Relaxed structures from a DFT study of Sn on Si's site at the Si core of the basal 90° Shockley partial in SiC (P63mc)

They can include metastable forms and reference structures, such as a clean host or a free molecule. Learned potentials proposed many of the starting structures, and made any amorphous part.

The defect in the dipole's cell (C448Si447Sn), relaxed in r2SCAN:
896
Lattice="19.5527 -20.1928 -1.5565 17.7566 20.1928 1.5522 0 0 12.3107" pbc="T T T"
Si 8.973 -2.385 -0.185
C 8.889 -5.502 -0.063
C 17.584 -17.964 -0.016
Si 19.375 -17.342 -0.01
C 19.458 -15.449 -0.011
Si 15.945 -14.792 -0.012
Si 21.246 -14.825 -0.012
C 15.973 -12.903 -0.012
C 21.285 -12.923 -0.013
Si 14.209 -12.271 -0.012
Si 19.513 -12.289 -0.012
Si 24.854 -12.312 -0.02
C 14.205 -10.398 -0.013
C 19.52 -10.398 -0.011
C 24.865 -10.401 -0.014
Si 12.43 -9.787 -0.014
Si 17.742 -9.766 -0.011
Si 23.083 -9.759 -0.012
Si 28.433 -9.762 -0.016
C 12.411 -7.913 -0.019
C 17.719 -7.873 -0.01
C 23.074 -7.849 -0.009
C 28.442 -7.832 -0.009
Si 8.883 -7.351 -0.035
Si 14.17 -7.281 -0.012
Si 19.488 -7.243 -0.009
Si 24.857 -7.203 -0.008
Si 30.235 -7.206 -0.018
C 14.128 -5.404 -0.008
C 19.433 -5.353 -0.006
C 24.826 -5.292 -0.004
C 30.261 -5.289 -0.022
Si 10.643 -4.885 -0.019
Si 5.409 -4.811 -0.022
Si 15.872 -4.748 -0.005
Si 21.199 -4.711 -0.008
Si 32.082 -4.69 -0.013
Si 26.617 -4.622 0.026
C 10.651 -3.054 -0.008
C 5.491 -2.925 -0.019
C 15.771 -2.857 0.003
C 21.083 -2.815 -0.008
C 32.166 -2.783 -0.018
Si 13.986 -2.253 0.005
Si 3.791 -2.238 0.01
Si 19.262 -2.199 -0.003
Si 24.62 -2.153 -0.017
Si 30.378 -2.107 -0.032
C 13.781 -0.365 0.029
C 19.049 -0.314 0
C 36.015 -0.303 -0.008
C 26.56 -2.687 0.078
C 4.056 -0.346 0.07
Si 5.933 0.243 0.122
Si 11.989 0.23 0.072
Si 27.32 0.551 0.276
Si 9.405 0.205 1.202
C 8.071 -3.027 1.363
C 8.968 2.096 1.413
C 20.235 -17.98 1.532
C 22.122 -15.467 1.528
C 16.811 -15.431 1.526
Si 23.922 -14.852 1.521
Si 18.588 -14.808 1.526
C 13.329 -12.879 1.527
C 18.625 -12.913 1.526
C 23.954 -12.941 1.521
Si 16.859 -12.28 1.526
Si 22.179 -12.297 1.525
C 11.55 -10.405 1.527
C 16.86 -10.397 1.527
C 22.19 -10.397 1.527
C 27.54 -10.41 1.522
Si 9.773 -9.803 1.523
Si 15.085 -9.774 1.527
Si 20.408 -9.764 1.528
Si 25.76 -9.757 1.525
C 9.764 -7.94 1.511
C 15.062 -7.892 1.526
C 20.389 -7.865 1.53
C 25.761 -7.835 1.53
Si 11.529 -7.322 1.526
Si 16.823 -7.256 1.529
Si 22.165 -7.23 1.53
Si 27.548 -7.189 1.534
C 6.256 -5.455 1.515
C 11.508 -5.462 1.529
C 16.77 -5.371 1.533
C 22.115 -5.336 1.533
C 27.555 -5.267 1.545
Si 8.029 -4.876 1.457
Si 13.24 -4.785 1.53
Si 18.524 -4.727 1.533
Si 23.888 -4.683 1.535
Si 29.384 -4.657 1.531
C 2.89 -2.871 1.541
C 13.165 -2.895 1.543
C 18.41 -2.834 1.537
C 23.772 -2.788 1.539
C 29.455 -2.76 1.531
Si 6.373 -2.357 1.526
Si 11.394 -2.309 1.526
Si 16.607 -2.216 1.543
Si 21.935 -2.178 1.536
Si 33.12 -2.173 1.525
C 1.347 -0.317 1.549
C 21.692 -0.294 1.534
C 33.367 -0.28 1.498
Si 19.89 0.327 1.542
Si 35.167 0.337 1.522
Si 29.961 0.396 1.526
Sn 25.181 0.457 1.473
C 3.356 2.194 1.55
C 19.725 2.22 1.544
Si 5.184 2.796 1.544
Si 10.752 2.758 1.516
Si 16.153 2.822 1.547
Si 21.472 2.86 1.543
Si 31.868 2.899 1.542
C 5.25 4.697 1.535
C 10.688 4.66 1.531
C 16.068 4.713 1.544
C 21.399 4.748 1.547
C 31.927 4.784 1.541
Si 7.057 5.307 1.508
Si 12.47 5.316 1.54
Si 17.838 5.355 1.544
Si 28.439 5.477 1.545
C 7.078 7.229 1.527
C 12.444 7.227 1.541
C 17.798 7.251 1.544
C 23.118 7.289 1.547
C 28.433 7.337 1.541
Si 10.655 7.854 1.538
Si 16.013 7.87 1.544
Si 21.341 7.89 1.545
Si 26.653 7.922 1.546
C 10.658 9.772 1.541
C 16.007 9.765 1.544
C 21.328 9.767 1.543
C 26.645 9.782 1.537
Si 14.23 10.402 1.544
Si 19.558 10.397 1.544
Si 24.867 10.386 1.54
C 14.252 12.309 1.546
C 19.572 12.288 1.544
C 24.866 12.253 1.535
Si 16.041 12.93 1.546
Si 21.347 12.9 1.542
C 16.097 14.824 1.548
C 21.389 14.782 1.542
Si 17.893 15.45 1.548
Si 27.659 -2.092 1.597
C 11.153 -0.42 1.593
C 16.387 -0.331 1.56
Si 3.154 0.302 1.567
Si 14.567 0.285 1.584
C 14.381 2.179 1.551
C 30.095 2.294 1.554
C 24.919 2.536 1.561
Si 26.682 3.033 1.596
C 26.683 4.879 1.568
Si 23.147 5.411 1.552
C 18.007 17.346 1.554
Si 16.259 17.995 1.55
C 28.203 -0.236 1.719
C 6.745 -0.522 1.758
C 8.277 -0.526 2.471
Si 8.807 -2.356 2.906
Si 8.882 -7.338 3.045
C 8.878 -5.478 3.02
Si 10.617 -4.83 3.049
C 30.838 -0.248 3.019
Si 7.942 2.719 2.971
C 7.955 4.642 3.026
C 17.58 -17.964 3.064
Si 19.371 -17.341 3.068
C 19.455 -15.449 3.066
Si 15.953 -14.78 3.066
Si 21.244 -14.824 3.065
C 15.979 -12.896 3.066
C 21.283 -12.922 3.064
Si 14.211 -12.275 3.067
Si 19.512 -12.289 3.066
Si 24.856 -12.314 3.058
C 14.207 -10.402 3.066
C 19.519 -10.398 3.067
C 24.867 -10.402 3.064
Si 12.433 -9.791 3.064
Si 17.741 -9.767 3.067
Si 23.084 -9.76 3.066
Si 28.433 -9.761 3.064
C 12.418 -7.924 3.06
C 17.718 -7.875 3.068
C 23.075 -7.85 3.069
C 28.442 -7.831 3.073
Si 14.172 -7.282 3.063
Si 19.487 -7.244 3.069
Si 24.857 -7.204 3.069
Si 30.235 -7.206 3.075
C 14.131 -5.405 3.065
C 19.431 -5.355 3.073
C 24.828 -5.294 3.073
C 30.262 -5.289 3.083
Si 5.409 -4.817 3.064
Si 15.872 -4.746 3.072
Si 21.196 -4.713 3.073
Si 32.089 -4.697 3.073
Si 26.618 -4.622 3.075
C 5.497 -2.94 3.072
C 10.574 -2.935 3.056
C 15.768 -2.853 3.079
C 21.076 -2.82 3.075
C 32.185 -2.802 3.077
C 26.561 -2.684 3.078
Si 3.786 -2.248 3.08
Si 13.977 -2.246 3.087
Si 19.259 -2.2 3.077
Si 24.648 -2.162 3.086
Si 30.416 -2.111 3.068
C 13.696 -0.365 3.141
C 3.974 -0.35 3.109
C 19.04 -0.315 3.076
C 36.005 -0.302 3.073
Si 5.767 0.241 3.145
Si 0.508 0.321 3.092
Si 17.242 0.311 3.087
Si 22.511 0.347 3.086
Si 32.577 0.362 3.053
C 6.07 2.131 3.067
C 11.661 2.121 3.087
C 17.069 2.205 3.084
C 22.357 2.243 3.088
C 32.718 2.257 3.075
C 27.533 2.384 3.14
Si 2.49 2.83 3.092
Si 13.452 2.783 3.091
Si 18.824 2.843 3.082
Si 34.492 2.872 3.075
Si 24.066 2.957 3.115
Si 29.285 3.005 3.088
C 13.377 4.682 3.081
C 18.741 4.73 3.083
C 24.025 4.825 3.114
C 29.306 4.857 3.079
Si 9.759 5.279 3.065
Si 15.157 5.336 3.083
Si 20.501 5.373 3.084
Si 31.076 5.44 3.08
Si 25.784 5.455 3.106
C 9.759 7.208 3.075
C 15.122 7.239 3.083
C 20.464 7.263 3.084
C 25.771 7.32 3.09
Si 7.979 7.862 3.069
Si 13.334 7.861 3.082
Si 18.684 7.878 3.083
Si 23.993 7.908 3.087
Si 29.314 7.926 3.082
C 13.332 9.768 3.083
C 18.672 9.766 3.082
C 23.983 9.774 3.08
Si 11.553 10.419 3.081
Si 16.899 10.399 3.083
Si 22.211 10.393 3.081
C 11.569 12.343 3.084
C 16.919 12.298 3.084
C 22.217 12.272 3.08
Si 18.7 12.919 3.084
Si 23.99 12.87 3.073
Si 13.367 12.951 3.083
C 18.754 14.808 3.086
C 13.413 14.851 3.084
Si 20.54 15.428 3.084
Si 15.223 15.467 3.086
C 15.331 17.366 3.087
Si 18.913 17.979 3.094
C 24.283 -0.328 3.182
Si 11.818 0.221 3.188
Si 27.886 0.57 3.433
Si 8.339 0.214 4.293
C 8.057 -3.006 4.496
Si 29.978 0.542 4.469
C 8.796 2.082 4.503
C 20.234 -17.979 4.606
C 22.121 -15.465 4.603
C 16.808 -15.434 4.604
Si 23.921 -14.85 4.596
Si 18.587 -14.81 4.606
C 13.324 -12.887 4.605
C 18.624 -12.914 4.605
C 23.954 -12.94 4.597
Si 16.858 -12.281 4.606
Si 22.179 -12.297 4.602
C 11.55 -10.408 4.602
C 16.86 -10.398 4.606
C 22.19 -10.397 4.604
C 27.539 -10.411 4.599
Si 9.774 -9.805 4.598
Si 15.084 -9.773 4.604
Si 20.408 -9.765 4.606
Si 25.761 -9.757 4.603
C 9.765 -7.942 4.584
C 15.061 -7.89 4.604
C 20.389 -7.866 4.608
C 25.76 -7.834 4.608
Si 11.528 -7.32 4.589
Si 16.822 -7.256 4.607
Si 22.165 -7.232 4.609
Si 27.543 -7.18 4.612
C 6.257 -5.461 4.597
C 11.506 -5.456 4.582
C 16.769 -5.371 4.61
C 22.116 -5.338 4.612
C 27.533 -5.244 4.624
Si 8.02 -4.866 4.556
Si 13.246 -4.796 4.604
Si 18.523 -4.728 4.612
Si 23.893 -4.692 4.621
Si 29.338 -4.604 4.607
C 2.893 -2.865 4.62
C 13.179 -2.917 4.614
C 18.407 -2.835 4.616
C 23.788 -2.806 4.63
C 29.336 -2.628 4.602
Si 11.413 -2.363 4.627
Si 6.377 -2.298 4.608
Si 16.607 -2.217 4.619
Si 21.935 -2.182 4.616
Si 33.132 -2.174 4.607
C 1.363 -0.317 4.64
C 16.4 -0.331 4.626
C 21.655 -0.301 4.608
C 33.371 -0.282 4.606
Si 14.591 0.288 4.642
Si 19.871 0.325 4.616
Si 35.167 0.338 4.616
C 3.37 2.188 4.634
C 14.396 2.181 4.624
C 19.716 2.22 4.622
C 24.957 2.279 4.637
C 30.146 2.393 4.617
Si 10.683 2.685 4.599
Si 5.204 2.782 4.627
Si 16.16 2.825 4.623
Si 21.461 2.864 4.623
Si 31.897 2.939 4.615
C 10.655 4.62 4.61
C 5.258 4.687 4.615
C 16.072 4.715 4.621
C 21.392 4.752 4.625
C 26.663 4.835 4.645
C 31.945 4.811 4.617
Si 7.065 5.294 4.588
Si 12.452 5.296 4.617
Si 17.84 5.356 4.622
Si 23.136 5.428 4.635
Si 28.427 5.45 4.628
C 7.081 7.221 4.604
C 12.436 7.216 4.618
C 17.799 7.252 4.622
C 23.112 7.3 4.628
C 28.427 7.319 4.621
Si 10.653 7.855 4.614
Si 16.014 7.871 4.621
Si 21.338 7.894 4.624
Si 26.652 7.919 4.625
C 10.658 9.773 4.618
C 16.007 9.766 4.621
C 21.326 9.77 4.62
C 26.644 9.778 4.616
Si 14.23 10.405 4.621
Si 19.556 10.398 4.621
Si 24.869 10.388 4.617
C 14.252 12.312 4.622
C 19.571 12.288 4.622
C 24.867 12.257 4.612
Si 16.041 12.93 4.623
Si 21.346 12.899 4.62
C 16.096 14.825 4.624
C 21.389 14.78 4.621
Si 17.893 15.451 4.626
C 18.006 17.349 4.631
Si 16.256 17.995 4.628
Si 27.374 -2.062 4.671
C 6.594 -0.402 4.687
Si 3.182 0.298 4.666
Si 25.096 0.374 4.657
Si 26.669 2.973 4.67
C 11.023 -0.533 4.836
C 26.888 -0.228 4.786
C 9.481 -0.553 5.513
Si 8.973 -2.385 5.971
C 17.584 -17.965 6.139
Si 19.374 -17.342 6.145
C 19.458 -15.45 6.144
Si 15.942 -14.794 6.142
Si 21.246 -14.825 6.143
C 15.972 -12.904 6.143
C 21.285 -12.923 6.142
Si 14.207 -12.273 6.142
Si 19.513 -12.29 6.143
Si 24.854 -12.312 6.135
C 14.205 -10.4 6.142
C 19.52 -10.398 6.144
C 24.865 -10.402 6.141
Si 12.429 -9.788 6.14
Si 17.742 -9.766 6.144
Si 23.083 -9.76 6.144
Si 28.433 -9.762 6.139
C 12.411 -7.914 6.136
C 17.718 -7.874 6.146
C 23.074 -7.851 6.147
C 28.442 -7.833 6.145
Si 8.883 -7.351 6.12
Si 14.17 -7.281 6.143
Si 19.486 -7.244 6.147
Si 24.858 -7.208 6.15
Si 30.235 -7.206 6.137
C 8.889 -5.502 6.092
C 14.127 -5.404 6.147
C 30.261 -5.288 6.133
Si 10.643 -4.885 6.136
Si 5.409 -4.811 6.134
Si 32.082 -4.689 6.142
C 10.652 -3.054 6.147
C 5.491 -2.925 6.136
C 32.165 -2.783 6.136
Si 30.377 -2.107 6.123
C 24.22 -0.273 6.142
C 36.017 -0.304 6.148
C 30.65 -0.215 6.073
Si 22.475 0.345 6.144
Si 32.504 0.372 6.121
C 11.688 2.122 6.142
Si 7.953 2.723 6.09
C 7.959 4.645 6.125
Si 9.76 5.283 6.145
Si 7.979 7.862 6.146
C 19.43 -5.355 6.15
C 24.829 -5.3 6.158
Si 15.871 -4.748 6.15
Si 21.195 -4.714 6.151
Si 26.616 -4.623 6.185
C 15.77 -2.857 6.158
C 21.073 -2.82 6.154
C 26.559 -2.686 6.244
Si 13.985 -2.253 6.159
Si 3.791 -2.238 6.165
Si 19.256 -2.2 6.156
Si 24.631 -2.129 6.18
C 13.78 -0.365 6.183
C 4.056 -0.345 6.226
C 19.037 -0.315 6.163
Si 11.988 0.23 6.226
Si 0.504 0.322 6.166
Si 17.23 0.31 6.172
C 6.1 2.14 6.183
C 17.064 2.204 6.166
C 22.344 2.243 6.158
C 32.703 2.257 6.152
C 27.517 2.357 6.221
Si 2.488 2.833 6.166
Si 13.464 2.795 6.154
Si 18.822 2.841 6.163
Si 24.064 2.933 6.159
Si 29.271 2.95 6.171
Si 34.486 2.868 6.156
C 13.382 4.689 6.156
C 18.739 4.729 6.162
C 24.027 4.804 6.161
C 29.295 4.822 6.165
Si 15.16 5.339 6.158
Si 20.499 5.373 6.163
Si 25.782 5.445 6.178
Si 31.066 5.427 6.157
C 9.76 7.211 6.152
C 15.124 7.241 6.159
C 20.462 7.263 6.162
C 25.769 7.312 6.165
Si 13.334 7.86 6.156
Si 18.682 7.878 6.161
Si 23.993 7.908 6.164
Si 29.311 7.923 6.158
C 13.334 9.765 6.158
C 18.672 9.766 6.16
C 23.984 9.774 6.158
Si 11.556 10.414 6.158
Si 16.898 10.399 6.161
Si 22.211 10.392 6.159
C 11.575 12.332 6.162
C 16.919 12.298 6.162
C 22.217 12.271 6.158
Si 13.37 12.948 6.163
Si 18.7 12.919 6.161
Si 23.991 12.867 6.153
C 13.418 14.848 6.166
C 18.754 14.809 6.163
Si 20.54 15.43 6.163
Si 15.226 15.466 6.165
C 15.338 17.364 6.168
Si 18.915 17.98 6.174
Si 5.933 0.243 6.277
Si 27.171 0.542 6.516
Si 9.405 0.205 7.357
C 8.072 -3.027 7.518
Si 8.029 -4.875 7.612
Si 25.079 0.531 7.568
C 8.968 2.096 7.568
C 20.235 -17.98 7.687
C 22.122 -15.467 7.684
C 16.81 -15.432 7.68
Si 23.922 -14.852 7.677
Si 18.588 -14.809 7.681
C 13.328 -12.88 7.682
C 18.625 -12.913 7.681
C 23.954 -12.941 7.676
Si 16.858 -12.281 7.681
Si 22.179 -12.298 7.68
C 11.55 -10.407 7.68
C 16.86 -10.398 7.681
C 22.19 -10.398 7.682
C 27.541 -10.411 7.677
Si 9.773 -9.804 7.678
Si 15.084 -9.775 7.681
Si 20.408 -9.765 7.683
Si 25.761 -9.76 7.68
C 9.764 -7.94 7.666
C 15.061 -7.892 7.681
C 20.388 -7.866 7.686
C 25.764 -7.841 7.685
Si 11.529 -7.322 7.68
Si 16.822 -7.257 7.685
Si 22.165 -7.232 7.686
Si 27.549 -7.192 7.689
C 6.256 -5.455 7.671
C 11.507 -5.462 7.684
C 16.768 -5.372 7.688
C 22.114 -5.339 7.689
C 27.557 -5.271 7.7
Si 13.24 -4.785 7.685
Si 18.521 -4.729 7.689
Si 23.888 -4.688 7.692
Si 29.385 -4.657 7.686
C 2.89 -2.871 7.696
C 13.165 -2.895 7.698
C 18.403 -2.836 7.693
C 23.767 -2.795 7.697
C 29.455 -2.759 7.685
Si 6.373 -2.357 7.681
Si 11.394 -2.309 7.682
Si 16.603 -2.217 7.699
Si 21.929 -2.182 7.694
Si 33.12 -2.173 7.68
C 11.153 -0.42 7.748
C 1.348 -0.317 7.705
C 16.38 -0.331 7.717
C 21.679 -0.299 7.695
C 33.366 -0.281 7.653
Si 3.155 0.302 7.722
Si 14.563 0.285 7.74
Si 19.882 0.326 7.702
Si 35.167 0.336 7.677
Si 29.934 0.396 7.67
C 3.356 2.194 7.705
C 14.379 2.179 7.707
C 19.723 2.22 7.701
C 30.088 2.29 7.708
C 24.913 2.385 7.71
Si 5.184 2.796 7.699
Si 10.752 2.758 7.671
Si 16.151 2.822 7.703
Si 21.467 2.864 7.7
Si 31.863 2.896 7.695
C 5.25 4.697 7.69
C 10.688 4.66 7.686
C 16.066 4.713 7.699
C 21.395 4.749 7.703
C 26.666 4.849 7.726
C 31.924 4.781 7.696
Si 7.058 5.307 7.664
Si 12.47 5.316 7.695
Si 17.837 5.356 7.7
Si 23.147 5.404 7.708
Si 28.427 5.461 7.7
C 7.078 7.229 7.682
C 12.444 7.227 7.696
C 17.797 7.251 7.699
C 23.118 7.284 7.703
C 28.427 7.325 7.696
Si 10.655 7.854 7.693
Si 16.013 7.87 7.699
Si 21.341 7.888 7.7
Si 26.651 7.918 7.702
C 10.658 9.772 7.697
C 16.007 9.765 7.699
C 21.329 9.766 7.698
C 26.644 9.779 7.693
Si 14.23 10.402 7.699
Si 19.558 10.397 7.699
Si 24.868 10.387 7.695
C 14.252 12.309 7.701
C 19.572 12.287 7.699
C 24.866 12.254 7.69
Si 16.041 12.93 7.701
Si 21.347 12.9 7.697
C 16.097 14.824 7.703
C 21.39 14.781 7.698
Si 17.893 15.45 7.704
C 18.007 17.346 7.71
Si 16.259 17.994 7.706
Si 27.66 -2.095 7.756
Si 26.664 2.994 7.752
C 6.746 -0.522 7.913
C 28.163 -0.24 7.873
C 8.277 -0.526 8.627
Si 8.808 -2.356 9.061
C 24.41 -0.245 9.146
Si 7.942 2.719 9.127
C 17.579 -17.964 9.218
Si 19.371 -17.341 9.223
C 19.455 -15.449 9.221
Si 15.955 -14.78 9.22
Si 21.243 -14.824 9.221
C 15.98 -12.896 9.221
C 21.283 -12.922 9.219
Si 14.212 -12.273 9.221
Si 19.512 -12.289 9.221
Si 24.856 -12.314 9.213
C 14.207 -10.401 9.221
C 19.519 -10.398 9.222
C 24.867 -10.403 9.219
Si 12.433 -9.791 9.218
Si 17.741 -9.768 9.222
Si 23.084 -9.761 9.221
Si 28.433 -9.762 9.219
C 12.417 -7.923 9.214
C 17.717 -7.876 9.223
C 23.075 -7.852 9.224
C 28.442 -7.833 9.228
Si 8.882 -7.338 9.2
Si 14.172 -7.282 9.218
Si 19.486 -7.245 9.225
Si 24.859 -7.21 9.222
Si 30.235 -7.207 9.23
C 8.878 -5.478 9.175
C 14.131 -5.405 9.22
C 19.429 -5.356 9.228
C 24.832 -5.304 9.222
C 30.263 -5.29 9.237
Si 5.409 -4.817 9.22
Si 10.617 -4.83 9.205
Si 15.871 -4.746 9.228
Si 21.193 -4.715 9.227
Si 32.089 -4.697 9.228
Si 26.62 -4.627 9.228
C 5.497 -2.94 9.228
C 10.574 -2.935 9.212
C 15.766 -2.853 9.236
C 21.069 -2.823 9.228
C 32.185 -2.802 9.231
C 26.57 -2.694 9.227
Si 3.786 -2.248 9.235
Si 13.976 -2.247 9.242
Si 19.255 -2.201 9.232
Si 24.676 -2.131 9.198
Si 30.415 -2.112 9.221
C 19.03 -0.317 9.23
C 36.005 -0.302 9.228
C 30.825 -0.249 9.163
Si 0.508 0.321 9.247
Si 17.237 0.311 9.243
Si 22.546 0.355 9.208
Si 32.569 0.361 9.203
C 6.07 2.131 9.222
C 11.661 2.121 9.242
C 17.067 2.205 9.239
C 22.355 2.244 9.24
C 32.716 2.256 9.227
Si 2.49 2.83 9.247
Si 13.452 2.783 9.246
Si 18.823 2.843 9.237
Si 34.491 2.871 9.229
Si 29.282 3.004 9.242
C 7.955 4.642 9.181
C 13.377 4.682 9.237
C 18.739 4.731 9.238
C 29.303 4.855 9.235
Si 9.759 5.279 9.22
Si 15.157 5.336 9.239
Si 20.499 5.374 9.24
Si 31.074 5.439 9.234
C 9.759 7.208 9.23
C 15.122 7.239 9.238
C 20.462 7.263 9.239
C 25.77 7.315 9.244
Si 7.979 7.861 9.225
Si 13.333 7.861 9.237
Si 18.683 7.879 9.238
Si 23.994 7.908 9.24
Si 29.312 7.922 9.235
C 13.332 9.768 9.238
C 18.672 9.766 9.238
C 23.984 9.774 9.234
Si 11.553 10.419 9.236
Si 16.899 10.399 9.238
Si 22.211 10.392 9.236
C 11.569 12.343 9.239
C 16.919 12.298 9.239
C 22.217 12.272 9.235
Si 18.7 12.918 9.239
Si 23.99 12.87 9.229
Si 13.367 12.951 9.238
C 18.754 14.808 9.241
C 13.413 14.851 9.239
Si 20.54 15.428 9.239
Si 15.223 15.467 9.241
C 15.331 17.366 9.242
Si 18.913 17.979 9.249
C 13.694 -0.365 9.298
C 3.974 -0.35 9.264
Si 5.767 0.241 9.301
Si 11.818 0.221 9.344
C 27.532 2.381 9.295
Si 24.072 2.928 9.261
C 24.031 4.802 9.257
Si 25.783 5.449 9.259
Si 27.888 0.567 9.569
Si 8.339 0.214 10.448
Si 29.98 0.546 10.619
C 9.765 -7.942 10.739
Si 11.528 -7.32 10.744
C 11.506 -5.456 10.738
Si 8.02 -4.866 10.711
C 8.057 -3.006 10.651
C 23.795 -2.805 10.735
C 21.667 -0.297 10.728
Si 25.116 0.376 10.733
C 8.796 2.082 10.658
Si 7.065 5.294 10.743
C 20.234 -17.979 10.761
Si 22.04 -17.36 10.765
C 22.121 -15.465 10.758
C 16.808 -15.433 10.759
Si 23.921 -14.85 10.752
Si 18.587 -14.809 10.761
C 13.328 -12.883 10.76
C 18.624 -12.914 10.761
C 23.954 -12.94 10.752
Si 16.859 -12.28 10.761
Si 22.179 -12.297 10.757
C 11.551 -10.404 10.757
C 16.86 -10.397 10.762
C 22.19 -10.398 10.76
C 27.539 -10.411 10.755
Si 9.774 -9.804 10.753
Si 15.084 -9.773 10.76
Si 20.408 -9.764 10.761
Si 25.761 -9.757 10.759
C 15.061 -7.889 10.76
C 20.389 -7.865 10.763
C 25.761 -7.835 10.764
Si 16.822 -7.256 10.762
Si 22.166 -7.231 10.763
Si 27.544 -7.182 10.767
C 6.257 -5.461 10.752
C 16.769 -5.371 10.766
C 22.118 -5.338 10.764
C 27.535 -5.248 10.778
Si 13.246 -4.796 10.76
Si 18.523 -4.728 10.767
Si 23.896 -4.691 10.753
Si 29.34 -4.607 10.762
C 2.892 -2.865 10.776
C 13.179 -2.917 10.77
C 18.406 -2.835 10.772
C 29.34 -2.632 10.757
Si 11.413 -2.363 10.782
Si 6.377 -2.298 10.764
Si 16.607 -2.217 10.775
Si 21.941 -2.179 10.756
Si 33.131 -2.174 10.762
Si 27.384 -2.073 10.817
C 6.594 -0.402 10.843
C 1.362 -0.317 10.795
C 16.399 -0.331 10.782
C 33.367 -0.282 10.758
Si 3.182 0.298 10.821
Si 14.591 0.287 10.798
Si 19.878 0.326 10.755
Si 35.165 0.338 10.77
C 3.37 2.188 10.789
C 14.396 2.181 10.78
C 19.719 2.22 10.774
C 24.964 2.28 10.795
C 30.15 2.396 10.77
Si 10.683 2.685 10.755
Si 5.204 2.782 10.782
Si 16.16 2.825 10.778
Si 21.463 2.863 10.776
Si 31.901 2.94 10.768
Si 26.673 2.98 10.82
C 10.655 4.62 10.766
C 5.257 4.686 10.77
C 16.072 4.715 10.777
C 21.393 4.751 10.777
C 26.665 4.839 10.801
C 31.946 4.812 10.771
Si 12.452 5.296 10.773
Si 17.84 5.357 10.777
Si 23.138 5.427 10.778
Si 28.43 5.454 10.783
C 7.081 7.221 10.759
C 12.436 7.216 10.774
C 17.799 7.252 10.777
C 23.113 7.299 10.776
C 28.428 7.321 10.777
Si 10.653 7.854 10.77
Si 16.014 7.871 10.776
Si 21.338 7.893 10.777
Si 26.652 7.92 10.779
C 10.658 9.773 10.774
C 16.007 9.766 10.776
C 21.326 9.77 10.775
C 26.644 9.779 10.77
Si 14.23 10.405 10.776
Si 19.556 10.398 10.777
Si 24.869 10.388 10.772
C 14.251 12.312 10.777
C 19.571 12.288 10.777
C 24.867 12.258 10.767
Si 16.041 12.93 10.778
Si 21.346 12.899 10.775
C 16.096 14.825 10.78
C 21.389 14.78 10.776
Si 17.893 15.451 10.781
C 18.006 17.349 10.787
Si 16.256 17.995 10.783
C 26.911 -0.234 10.918
C 11.022 -0.533 10.992
C 9.481 -0.554 11.669
C 24.172 -0.347 12.13
C 30.654 -0.214 12.227
Si 7.953 2.723 12.246
Si 0.503 0.323 12.321
Si 17.237 0.311 12.324
Si 22.48 0.339 12.271
Si 32.507 0.374 12.275
C 6.1 2.14 12.338
C 11.688 2.122 12.298
C 17.067 2.204 12.32
C 22.352 2.242 12.309
C 32.706 2.259 12.307
Si 13.464 2.795 12.31
Si 18.825 2.84 12.317
Si 34.488 2.869 12.311
Si 24.064 2.958 12.309
Si 29.29 2.966 12.324
C 7.959 4.645 12.281
C 13.382 4.689 12.312
C 18.741 4.729 12.317
C 24.024 4.824 12.305
C 29.304 4.834 12.321
Si 9.76 5.283 12.3
Si 15.16 5.339 12.313
Si 20.502 5.372 12.318
Si 31.073 5.434 12.312
Si 25.784 5.455 12.331
C 9.76 7.21 12.307
C 15.124 7.241 12.314
C 20.464 7.262 12.317
C 25.771 7.319 12.32
Si 7.979 7.862 12.302
Si 13.335 7.86 12.312
Si 18.683 7.878 12.316
Si 23.993 7.908 12.317
Si 29.315 7.928 12.312
C 13.334 9.765 12.313
C 18.672 9.766 12.316
C 23.983 9.774 12.312
Si 11.556 10.414 12.314
Si 16.899 10.399 12.316
Si 22.211 10.392 12.314
C 11.575 12.332 12.317
C 16.919 12.298 12.317
C 22.217 12.272 12.313
Si 13.37 12.948 12.318
Si 18.7 12.919 12.316
Si 23.991 12.867 12.308
C 13.418 14.848 12.321
C 18.754 14.809 12.319
Si 20.54 15.431 12.318
Si 15.226 15.466 12.32
C 15.337 17.364 12.323
Si 18.915 17.98 12.329
C 27.538 2.382 12.369
